Relaxed structures: amorphous Co45Fe45B10

A learned potential made each cell by melting and quenching, and DFT then relaxed it at 0 K.

A cell of the glass, with its volume free (B10Co44Fe44), relaxed in r2SCAN:
98
Lattice="10.2196 0 0 0 10.2196 0 0 0 10.2196" pbc="T T T"
Co 4.82 5.209 0.118
B 6.977 5.731 0.056
Co 1.062 5.686 0.326
B 6.728 8.926 0.334
Co 4.666 9.201 0.372
Co 8.824 4.605 0.547
Fe 0.513 8.399 0.735
B 3.659 0.782 0.811
Fe 2.717 4.162 0.853
Fe 2.964 7.062 0.998
Co 9.221 2.25 1.12
Fe 4.584 2.732 1.074
Co 5.51 7.154 1.094
Co 7.926 7.286 1.29
Co 8.319 9.825 1.268
Fe 5.825 0.734 1.539
Co 1.717 1.803 1.518
Co 2.347 9.618 1.628
Fe 0.545 3.989 1.938
Fe 7.22 2.966 2.011
Co 6.604 5.167 1.981
Co 9.993 6.516 2.132
Fe 0.044 0.241 2.246
Fe 4.294 4.913 2.468
Co 6.536 8.806 2.535
Co 3.747 1.024 2.842
Fe 2.015 5.815 2.924
Fe 4.127 8.676 2.87
Fe 8.71 4.83 3.133
Co 9.129 8.617 3.134
Fe 7.718 0.958 3.198
Co 2.557 3.124 3.276
Co 1.58 8.194 3.302
Co 10.135 2.32 3.454
Fe 5.33 2.818 3.461
Co 5.224 6.669 3.561
Fe 1.674 0.449 3.842
Co 7.656 6.866 3.867
Fe 5.537 0.279 4.148
B 7.544 9.343 4.213
Fe 0.682 4.388 4.445
Fe 0.033 6.785 4.424
Fe 8.138 3.033 4.565
Co 6.403 4.781 4.568
B 0.305 9.058 4.651
Fe 3.399 4.739 4.801
Fe 3.248 7.254 4.849
Fe 9.348 0.606 4.957
Co 5.948 8.304 5.004
Fe 3.316 9.714 5.127
Fe 3.753 2.032 5.192
Fe 1.386 2.125 5.463
Co 6.158 2.154 5.543
Co 8.729 8.406 5.609
Fe 8.869 5.314 5.746
B 5.073 6.198 5.686
Fe 7.216 0.071 6.041
Co 1.173 7.84 6.122
Co 0.889 10.169 6.331
Co 9.783 3.194 6.414
Co 4.881 4.084 6.404
Co 1.241 5.522 6.386
Co 7.048 6.577 6.436
B 8.085 2.003 6.48
Fe 4.988 0.171 6.725
Co 7.245 3.928 6.792
Co 3.401 6.22 6.963
B 4.68 2.184 7.137
Fe 2.484 3.531 7.123
Fe 5.232 7.938 7.149
B 7.572 8.433 7.348
Fe 2.894 8.691 7.301
Fe 2.904 0.965 7.388
Co 9.378 7.101 7.487
Fe 8.892 0.417 7.636
Co 6.617 1.842 7.903
Fe 0.765 1.756 7.98
Co 5.534 5.515 8.118
Fe 0.197 4.821 8.314
Fe 7.993 5.264 8.414
Co 0.536 9.086 8.394
B 4.382 9.384 8.543
Co 6.424 9.664 8.563
Fe 8.823 2.828 8.673
Fe 1.619 7.091 8.701
Co 4.468 3.379 8.779
Co 2.825 5.072 8.904
Co 6.892 7.335 9.045
Co 4.106 7.332 9.152
Fe 4.82 1.119 9.266
Fe 8.626 8.965 9.385
Co 2.62 2.034 9.617
Fe 2.475 9.794 9.559
Fe 6.615 3.602 9.792
Fe 9.366 6.71 9.792
Co 0.691 3.246 9.901
Co 0.06 0.681 9.965
Fe 7.542 1.103 9.97

A cell of the glass, with its volume free (B10Co46Fe46), relaxed in r2SCAN:
102
Lattice="10.3551 0 0 0 10.3551 0 0 0 10.3551" pbc="T T T"
Co 1.022 0.848 0.246
Co 7.526 4.419 0.206
Co 4.538 9.374 0.423
Fe 6.652 8.32 0.479
Fe 9.169 8.76 0.67
Fe 9.066 2.298 0.775
Co 6.623 2.479 0.922
Fe 9.942 4.653 0.898
Fe 3.32 1.13 1.02
B 8.057 0.281 1.102
Fe 1.464 3.005 1.089
Fe 0.357 6.924 1.126
Co 3.996 3.354 1.214
Fe 1.607 9.223 1.371
Fe 4.246 7.231 1.495
Fe 5.651 4.99 1.637
Fe 2.249 5.358 1.623
Fe 5.91 0.449 1.662
Fe 8.175 6.435 1.85
Fe 9.988 0.314 2.203
B 5.488 8.879 2.319
Co 8.092 3.967 2.49
Co 7.639 9.159 2.653
Fe 3.602 9.73 2.68
Co 1.831 1.185 2.784
Co 7.994 1.364 2.863
Fe 10.248 2.908 2.881
Co 2.057 7.41 2.877
Co 6.195 7.14 3.001
Fe 9.941 8.195 2.987
B 4.55 3.963 3.13
Co 4.015 1.841 3.242
Fe 10.308 5.494 3.153
Fe 2.408 3.718 3.43
Fe 6.189 2.622 3.504
Co 3.866 5.811 3.607
Fe 6.588 5.007 3.918
Co 1.327 9.403 3.854
Fe 5.59 0.001 3.958
B 1.847 5.724 4.082
Fe 4.406 8.078 4.176
Fe 8.207 7.157 4.253
Co 9.032 10.03 4.437
Fe 0.553 1.387 4.672
Fe 8.637 2.717 4.739
Co 0.57 4.061 4.982
Fe 0.228 6.904 5.076
Fe 3.227 10.276 5.118
Co 4.722 4.156 5.153
Co 2.73 2.394 5.321
Co 8.719 5.075 5.259
Co 6.66 8.757 5.328
Co 7.185 0.971 5.364
Co 4.956 1.793 5.476
B 4.359 6.293 5.526
Co 2.473 7.418 5.458
Fe 2.693 4.949 5.909
Fe 6.494 6.389 5.949
Co 0.732 9.627 5.968
Co 6.688 3.537 6.177
B 5.451 10.227 6.209
Fe 8.776 8.501 6.252
B 1.726 0.946 6.352
Co 4.628 8.008 6.607
Fe 9.701 1.177 6.775
B 7.882 2.048 6.848
Co 9.209 3.565 6.97
Fe 1.454 2.935 7.202
Fe 0.637 5.307 7.151
Co 8.761 6.343 7.218
Co 0.491 7.836 7.274
Fe 3.543 0.979 7.42
Co 4.188 3.24 7.359
Co 4.758 5.588 7.519
Fe 2.657 8.951 7.484
Fe 7.656 10.259 7.469
Fe 5.96 1.594 7.594
B 9.921 9.697 7.769
Co 2.527 6.601 7.946
Co 6.619 7.629 8.011
B 2.785 4.548 8.055
Fe 7.021 4.935 8.068
Co 1.146 0.638 8.197
Fe 5.22 9.64 8.307
Co 8.702 8.45 8.719
Fe 7.789 2.433 8.922
Fe 9.289 4.574 8.978
Co 4.352 7.625 9.085
Fe 0.121 2.575 9.167
Fe 0.091 6.721 9.199
Co 2.736 2.691 9.361
Co 9.279 0.408 9.532
Fe 5.337 3.756 9.508
Co 0.695 8.992 9.478
Co 2.901 10.13 9.487
Fe 1.407 4.764 9.574
Co 4.892 1.456 9.668
Co 6.897 0.147 9.781
Co 8.189 6.526 9.834
Co 3.662 5.367 9.92
Co 5.921 6.161 9.947
Co 2.369 7.438 10.318

A cell of the glass, with its volume free (B10Co44Fe44), relaxed in r2SCAN:
98
Lattice="10.2039 0 0 0 10.2039 0 0 0 10.2039" pbc="T T T"
Fe 8.276 9.969 0.019
Co 6.237 3.063 0.068
Fe 4.238 4.812 0.22
B 2.155 5.061 0.247
Co 5.55 9.179 0.297
Fe 0.412 3.947 0.472
Fe 3.067 8.828 0.474
Fe 2.497 2.79 0.63
Co 8.751 5.658 0.867
Fe 0.578 9.604 0.901
Co 4.372 0.937 0.985
Fe 0.776 6.454 1.083
Fe 3.161 6.665 1.364
Co 9.08 8.108 1.519
Co 8.465 3.04 1.611
Co 5.466 6.923 1.578
Co 6.665 1.213 1.7
Co 6.513 4.637 1.816
Fe 4.739 3.105 1.927
Co 0.666 1.947 1.967
Co 6.926 9.099 2.065
Co 8.952 0.427 2.245
Co 2.524 4.49 2.295
B 4.472 5.189 2.312
Co 2.456 0.468 2.372
Co 4.343 8.953 2.41
Fe 7.556 6.742 2.598
Co 1.769 8.28 2.602
Co 0.063 4.363 2.727
B 2.993 2.371 2.781
B 1.692 6.316 2.94
B 10.171 8.931 2.947
Co 4.718 1.059 3.371
Co 9.912 6.746 3.454
Fe 6.587 2.864 3.595
Co 8.182 4.614 3.632
Fe 9.135 2.188 3.846
Fe 3.695 6.731 3.777
Fe 5.791 5.523 3.886
Fe 5.932 8.104 3.931
Fe 8.369 8.811 3.872
Co 1.377 2.717 3.987
Co 0.652 0.142 4.167
Co 6.943 0.449 4.288
Fe 3.993 3.705 4.257
Co 3.045 9.279 4.302
Fe 1.559 5.102 4.504
Co 1.66 7.421 4.96
Fe 3.012 1.448 5.113
Fe 7.842 6.425 5.171
Co 9.782 4.087 5.357
B 10.022 6.203 5.44
Co 5.454 2.001 5.498
Fe 9.857 8.382 5.639
Fe 4.879 9.618 5.581
Fe 8.851 0.31 5.812
Co 7.858 2.582 5.826
Fe 6.187 4.443 5.932
Co 3.551 5.377 5.905
Fe 5.361 6.921 5.974
Fe 7.205 8.561 5.994
Co 0.362 1.751 6.083
Fe 1.941 3.496 6.182
Fe 1.825 9.876 6.27
Co 3.287 7.674 6.575
Fe 6.692 0.577 6.878
Co 4.115 3.215 6.878
Fe 1.19 5.717 6.9
Co 9.105 6.895 7.229
Fe 8.414 4.667 7.292
Fe 4.29 0.896 7.379
Co 0.999 7.956 7.567
Co 6.813 6.601 7.72
Co 2.117 1.796 7.852
Fe 6.43 3.001 7.888
Co 0.153 3.301 7.9
Fe 4.648 5.288 8
Fe 5.57 8.824 8.002
Fe 8.257 9.057 8.032
Co 8.522 1.625 8.051
Co 3.08 9.206 8.222
Fe 0.252 0.063 8.251
Fe 2.41 4.212 8.542
Co 0.199 5.567 8.991
B 8.432 6.131 9.039
Fe 2.464 6.742 9.123
Co 6.273 0.836 9.232
Fe 4.253 2.505 9.215
B 4.312 0.137 9.328
Co 4.772 7.16 9.427
B 1.437 8.814 9.366
Fe 8.473 3.784 9.482
Co 9.793 7.841 9.527
Fe 6.565 5.409 9.765
Fe 2.217 0.659 9.873
Co 7.309 7.675 10.049
Fe 9.955 1.662 10.069
B 7.847 1.844 10.164

A cell of the glass, with its volume free (B10Co46Fe46), relaxed in r2SCAN:
102
Lattice="10.3582 0 0 0 10.3582 0 0 0 10.3582" pbc="T T T"
Co 8.085 8 0.18
Co 7.235 3.116 0.376
Fe 1.597 8.553 0.442
Fe 5.828 9.005 0.453
B 2.682 1.649 0.608
Co 4.747 2.983 0.647
Fe 5.964 6.235 0.622
Fe 2.193 3.791 0.662
Co 3.957 7.549 0.929
Fe 9.247 1.729 0.983
Fe 8.134 5.585 1.432
Fe 2.019 6.326 1.422
Co 3.311 10.15 1.352
Fe 0.93 0.284 1.566
Fe 5.513 0.879 1.677
Fe 0.1 5.059 1.779
Co 9.964 7.796 1.925
Co 8.669 9.759 2.013
Co 0.835 2.638 2.122
Fe 4.326 4.994 2.094
Fe 7.247 7.751 2.443
Fe 7.576 1.402 2.512
Fe 3.432 2.349 2.537
Fe 6.148 3.402 2.555
B 5.328 6.86 2.583
Co 8.66 3.582 2.701
Co 2.224 8.54 2.697
Co 4.905 8.879 2.72
Co 2.209 4.589 3.037
B 4.078 0.342 3.183
Co 3.557 6.801 3.526
Co 2.082 0.506 3.556
Co 8.94 6.137 3.563
Co 0.898 6.686 3.568
Co 9.93 1.464 3.663
Co 6.52 5.494 3.669
Fe 0.117 9.385 3.746
B 8.544 0.077 3.949
Co 5.464 1.596 3.989
Co 6.624 9.864 4.008
Co 0.175 4.358 4.103
Co 4.058 3.873 4.308
Co 8.527 8.365 4.397
Fe 1.67 2.691 4.588
Co 7.773 1.961 4.703
Fe 5.724 7.638 4.67
Fe 3.948 9.597 4.927
Co 1.802 8.303 5.052
Fe 6.145 3.611 5.21
Fe 8.489 4.236 5.17
Co 2.353 5.648 5.247
Fe 3.627 1.602 5.375
B 3.655 7.482 5.399
Fe 0.962 0.452 5.566
Co 10.276 6.309 5.725
Fe 7.898 6.581 5.782
Fe 8.715 0.259 6.04
B 2.977 3.683 6.03
Fe 4.604 5.624 6.01
Fe 5.993 0.73 6.18
Fe 9.907 2.383 6.251
Fe 0.932 4.247 6.39
Fe 10.165 8.571 6.415
Co 7.199 8.763 6.48
B 6.082 6.994 6.75
Fe 4.69 8.488 6.932
Co 7.44 2.621 6.987
Co 4.721 3.101 7.024
Co 2.506 7.198 7.119
Fe 2.324 9.609 7.113
Fe 2.001 2.05 7.221
Fe 6.776 5.055 7.22
Co 9.13 4.459 7.541
Co 4.081 0.674 7.619
B 7.444 0.613 7.746
Co 2.997 4.781 7.761
Co 0.255 0.386 7.862
Co 8.889 7.005 7.941
Co 0.614 6 8.094
Co 4.734 6.406 8.356
Fe 8.564 9.371 8.357
Co 5.963 9.839 8.475
Co 0.778 8.43 8.592
Fe 8.919 1.816 8.722
Co 0.945 3.745 8.684
Fe 6.621 7.649 8.705
Fe 6.101 1.924 8.803
B 7.646 3.629 8.762
Fe 3.408 2.643 9.102
Fe 5.56 4.263 9.077
Co 3.71 8.715 9.132
Fe 2.195 0.172 9.405
Fe 2.403 6.726 9.389
Fe 7.767 5.589 9.456
Fe 0.789 1.909 9.94
Co 4.546 0.664 9.965
B 1.012 5.224 10.11
Co 7.443 0.421 10.235
Fe 9.493 3.968 10.163
Co 3.807 5.168 10.229
Co 10.121 6.806 10.195
Fe 9.886 9.874 10.189
